Relaxed structures: P4/mmm MnPt(001) on I4/mmm HfH2(101)

3 cells of MnPt(001) on 5 of HfH2(101), with [010] along [10-1]; the film is strained by +1.8% and −2.3% in the plane and +0.3% along its normal. The learned potential PET-MAD placed the film on the substrate, for up to three pairs of terminations. DFT then relaxed up to 6 Å on each side of the interface, with the rest of the substrate held and the rest of the film rigid, and the same atoms of each slab alone.

The interface (40 H, 20 Hf, 24 Mn and 24 Pt atoms), relaxed in r2SCAN+rVV10:
108
Lattice="-4.6813 2.9256 0 -6.9117 -5.8513 0 0 0 38.4" pbc="T T F"
H -5.922 -4.435 7.115
H -7.349 -1.51 7.115
H -4.094 -1.51 7.115
H -5.52 1.416 7.115
H -2.265 1.416 7.115
Hf -7.522 -3.441 7.926
Hf -4.267 -3.441 7.926
Hf -5.694 -0.515 7.926
Hf -2.439 -0.515 7.926
Hf -3.865 2.41 7.926
H -9.168 -2.415 8.612
H -5.913 -2.415 8.612
H -7.34 0.511 8.612
H -4.085 0.511 8.612
H -0.83 0.511 8.612
H -7.753 -3.295 9.943
H -4.498 -3.295 9.943
H -5.925 -0.37 9.943
H -2.67 -0.369 9.943
H -4.096 2.556 9.943
Hf -9.382 -2.277 10.679
Hf -6.128 -2.277 10.679
Hf -2.873 -2.277 10.679
Hf -4.299 0.648 10.679
Hf -1.044 0.648 10.679
H -6.324 -4.187 11.348
H -7.75 -1.261 11.348
H -4.495 -1.261 11.348
H -5.922 1.664 11.348
H -2.667 1.664 11.348
H -6.312 -2.156 12.7
H -3.057 -2.151 12.702
H -9.563 -2.144 12.703
H -4.478 0.779 12.699
H -1.233 0.77 12.704
Hf -6.53 -4.056 13.372
Hf -9.778 -4.04 13.372
Hf -7.94 -1.127 13.377
Hf -4.703 -1.119 13.359
Hf -1.434 -1.134 13.377
H -4.865 -3.043 14.037
H -3.044 -0.131 14.036
H -8.132 -3.053 14.079
H -11.38 -3.04 14.082
H -6.298 -0.12 14.093
H -9.851 -3.954 15.404
H -6.63 -4.012 15.403
H -4.784 -1.058 15.404
H -1.533 -1.079 15.389
H -8.021 -1.043 15.389
Hf -4.984 -2.999 16.061
Hf -8.211 -2.917 16.145
Hf -3.125 -0.023 16.058
Hf -6.422 -0.03 16.175
Hf -4.612 2.842 16.15
H -6.519 -1.971 16.747
H -4.72 0.907 16.747
H -8.379 -4.859 16.798
H -9.85 -2.009 16.795
H -3.34 -1.958 16.787
Mn -7.57 -4.392 18.598
Mn -9.902 -2.916 18.598
Mn -6.064 -1.949 18.593
Mn -2.146 -0.997 18.595
Mn -8.348 -0.5 18.594
Mn -4.525 0.511 18.593
Pt -5.614 -3.882 20.376
Pt -7.978 -2.456 20.384
Pt -4.101 -1.462 20.362
Pt -6.439 -0.004 20.382
Pt -2.59 0.956 20.378
Pt -4.907 2.454 20.384
Mn -7.558 -4.389 22.222
Mn -9.899 -2.925 22.223
Mn -6.036 -1.948 22.222
Mn -2.169 -0.981 22.22
Mn -8.371 -0.486 22.219
Mn -4.516 0.486 22.222
Pt -5.627 -3.901 24.036
Pt -7.967 -2.438 24.036
Pt -4.103 -1.463 24.036
Pt -6.444 0 24.036
Pt -2.579 0.975 24.036
Pt -4.92 2.438 24.036
Mn -7.559 -4.389 25.866
Mn -9.899 -2.926 25.866
Mn -6.035 -1.951 25.866
Mn -2.171 -0.976 25.866
Mn -8.376 -0.488 25.866
Mn -4.511 0.487 25.866
Pt -5.627 -3.901 27.696
Pt -7.967 -2.438 27.696
Pt -4.103 -1.463 27.696
Pt -6.444 0 27.696
Pt -2.579 0.975 27.696
Pt -4.92 2.438 27.696
Mn -7.559 -4.389 29.526
Mn -9.899 -2.926 29.526
Mn -6.035 -1.951 29.526
Mn -2.171 -0.976 29.526
Mn -8.376 -0.488 29.526
Mn -4.511 0.487 29.526
Pt -5.627 -3.901 31.356
Pt -7.967 -2.438 31.356
Pt -4.103 -1.463 31.356
Pt -6.444 0 31.356
Pt -2.579 0.975 31.356
Pt -4.92 2.438 31.356

The strained slab of P4/mmm MnPt(001) alone (24 Mn and 24 Pt atoms), relaxed in r2SCAN+rVV10:
48
Lattice="-4.6813 2.9256 0 -6.9117 -5.8513 0 0 0 25.92" pbc="T T F"
Mn -7.583 -4.373 6.586
Mn -9.923 -2.91 6.586
Mn -6.059 -1.935 6.586
Mn -2.195 -0.96 6.586
Mn -8.4 -0.472 6.586
Mn -4.535 0.503 6.586
Pt -5.651 -3.885 8.363
Pt -7.991 -2.423 8.363
Pt -4.127 -1.448 8.363
Pt -6.468 0.015 8.363
Pt -2.603 0.991 8.363
Pt -4.944 2.453 8.363
Mn -7.583 -4.373 10.225
Mn -9.923 -2.91 10.225
Mn -6.059 -1.935 10.225
Mn -2.195 -0.96 10.225
Mn -8.4 -0.472 10.225
Mn -4.535 0.503 10.225
Pt -5.651 -3.885 12.045
Pt -7.991 -2.423 12.045
Pt -4.127 -1.447 12.045
Pt -6.468 0.015 12.045
Pt -2.603 0.991 12.045
Pt -4.944 2.454 12.045
Mn -7.583 -4.373 13.875
Mn -9.923 -2.91 13.875
Mn -6.059 -1.935 13.875
Mn -2.195 -0.96 13.875
Mn -8.4 -0.472 13.875
Mn -4.535 0.503 13.875
Pt -5.651 -3.885 15.705
Pt -7.991 -2.423 15.705
Pt -4.127 -1.447 15.705
Pt -6.468 0.015 15.705
Pt -2.603 0.991 15.705
Pt -4.944 2.454 15.705
Mn -7.583 -4.373 17.535
Mn -9.923 -2.91 17.535
Mn -6.059 -1.935 17.535
Mn -2.195 -0.96 17.535
Mn -8.4 -0.472 17.535
Mn -4.535 0.503 17.535
Pt -5.651 -3.885 19.365
Pt -7.991 -2.423 19.365
Pt -4.127 -1.447 19.365
Pt -6.468 0.015 19.365
Pt -2.603 0.991 19.365
Pt -4.944 2.454 19.365

The interface (40 H, 20 Hf, 24 Mn and 24 Pt atoms), relaxed in r2SCAN+rVV10:
108
Lattice="-4.6813 2.9256 0 -6.9117 -5.8513 0 0 0 38.4" pbc="T T F"
H -5.922 -4.435 7.097
H -7.349 -1.51 7.097
H -4.094 -1.51 7.097
H -5.52 1.416 7.097
H -2.265 1.416 7.097
Hf -7.522 -3.441 7.908
Hf -4.267 -3.441 7.908
Hf -5.694 -0.515 7.908
Hf -2.439 -0.515 7.908
Hf -3.865 2.41 7.908
H -9.168 -2.415 8.594
H -5.913 -2.415 8.594
H -7.34 0.511 8.594
H -4.085 0.511 8.594
H -0.83 0.511 8.594
H -7.753 -3.295 9.925
H -4.498 -3.295 9.925
H -5.925 -0.37 9.925
H -2.67 -0.369 9.925
H -4.096 2.556 9.925
Hf -9.382 -2.277 10.661
Hf -6.128 -2.277 10.661
Hf -2.873 -2.277 10.661
Hf -4.299 0.648 10.661
Hf -1.044 0.648 10.661
H -6.324 -4.187 11.33
H -7.75 -1.261 11.33
H -4.495 -1.261 11.33
H -5.922 1.664 11.33
H -2.667 1.664 11.33
H -8.163 -5.059 12.699
H -9.592 -2.144 12.696
H -6.338 -2.143 12.697
H -3.08 -2.13 12.7
H -4.519 0.779 12.7
Hf -6.546 -4.041 13.378
Hf -7.986 -1.101 13.356
Hf -4.732 -1.114 13.38
Hf -1.474 -1.099 13.376
Hf -2.914 1.809 13.364
H -8.155 -3.037 14.038
H -4.886 -3.04 14.138
H -6.331 -0.113 14.087
H -3.07 -0.106 14.118
H -4.494 2.804 14.137
H -6.556 -4.028 15.383
H -8.022 -1.07 15.402
H -4.762 -1.113 15.4
H -1.492 -1.064 15.413
H -2.956 1.822 15.413
Hf -8.146 -3.042 16.106
H -9.747 -2.035 16.185
H -3.258 -2.038 16.197
Hf -6.311 -0.077 16.206
H -4.682 0.915 16.247
Hf -11.408 -2.981 16.341
H -6.538 -2.001 16.311
Hf -3.107 -0.14 16.279
H -1.459 0.907 16.297
Hf -4.934 -3.036 16.351
Pt -6.733 -3.816 18.4
Pt -9.068 -2.308 18.524
Pt -5.165 -1.288 18.455
Pt -1.393 -0.429 18.515
Pt -7.587 0.077 18.556
Pt -3.665 1.157 18.563
Mn -8.659 -4.266 20.299
Mn -4.853 -3.286 20.322
Mn -11.025 -2.758 20.331
Mn -7.136 -1.844 20.283
Mn -3.313 -0.866 20.336
Mn -5.626 0.616 20.327
Pt -6.755 -3.769 22.149
Pt -9.087 -2.309 22.131
Pt -5.231 -1.335 22.143
Pt -1.366 -0.361 22.139
Pt -7.572 0.117 22.13
Pt -3.698 1.111 22.133
Mn -8.684 -4.261 23.963
Mn -4.819 -3.285 23.963
Mn -11.025 -2.798 23.963
Mn -7.16 -1.823 23.963
Mn -3.296 -0.847 23.963
Mn -5.636 0.616 23.963
Pt -6.752 -3.773 25.793
Pt -9.092 -2.31 25.793
Pt -5.228 -1.335 25.793
Pt -1.364 -0.36 25.793
Pt -7.569 0.128 25.793
Pt -3.704 1.103 25.793
Mn -8.684 -4.261 27.623
Mn -4.819 -3.285 27.623
Mn -11.025 -2.798 27.623
Mn -7.16 -1.823 27.623
Mn -3.296 -0.847 27.623
Mn -5.636 0.616 27.623
Pt -6.752 -3.773 29.453
Pt -9.092 -2.31 29.453
Pt -5.228 -1.335 29.453
Pt -1.364 -0.36 29.453
Pt -7.569 0.128 29.453
Pt -3.704 1.103 29.453
Mn -8.684 -4.261 31.284
Mn -4.819 -3.285 31.284
Mn -11.025 -2.798 31.284
Mn -7.16 -1.823 31.284
Mn -3.296 -0.847 31.284
Mn -5.636 0.616 31.284

The strained slab of P4/mmm MnPt(001) alone (24 Mn and 24 Pt atoms), relaxed in r2SCAN+rVV10:
48
Lattice="-4.6813 2.9256 0 -6.9117 -5.8513 0 0 0 25.92" pbc="T T F"
Pt -6.776 -3.728 6.64
Pt -9.116 -2.265 6.64
Pt -5.252 -1.29 6.64
Pt -1.388 -0.314 6.64
Pt -7.593 0.173 6.64
Pt -3.728 1.148 6.64
Mn -8.708 -4.215 8.336
Mn -4.843 -3.24 8.336
Mn -11.048 -2.752 8.336
Mn -7.184 -1.777 8.336
Mn -3.32 -0.802 8.336
Mn -5.66 0.661 8.336
Pt -6.776 -3.728 10.232
Pt -9.116 -2.265 10.232
Pt -5.252 -1.29 10.232
Pt -1.388 -0.315 10.232
Pt -7.593 0.173 10.232
Pt -3.728 1.148 10.232
Mn -8.708 -4.215 12.045
Mn -4.843 -3.24 12.045
Mn -11.048 -2.753 12.045
Mn -7.184 -1.777 12.045
Mn -3.32 -0.802 12.045
Mn -5.66 0.661 12.045
Pt -6.776 -3.728 13.875
Pt -9.116 -2.265 13.875
Pt -5.252 -1.29 13.875
Pt -1.387 -0.315 13.875
Pt -7.592 0.173 13.875
Pt -3.728 1.148 13.875
Mn -8.708 -4.215 15.705
Mn -4.843 -3.24 15.705
Mn -11.048 -2.753 15.705
Mn -7.184 -1.777 15.705
Mn -3.32 -0.802 15.705
Mn -5.66 0.661 15.705
Pt -6.776 -3.728 17.535
Pt -9.116 -2.265 17.535
Pt -5.252 -1.29 17.535
Pt -1.387 -0.315 17.535
Pt -7.592 0.173 17.535
Pt -3.728 1.148 17.535
Mn -8.708 -4.215 19.365
Mn -4.843 -3.24 19.365
Mn -11.048 -2.753 19.365
Mn -7.184 -1.777 19.365
Mn -3.32 -0.802 19.365
Mn -5.66 0.661 19.365
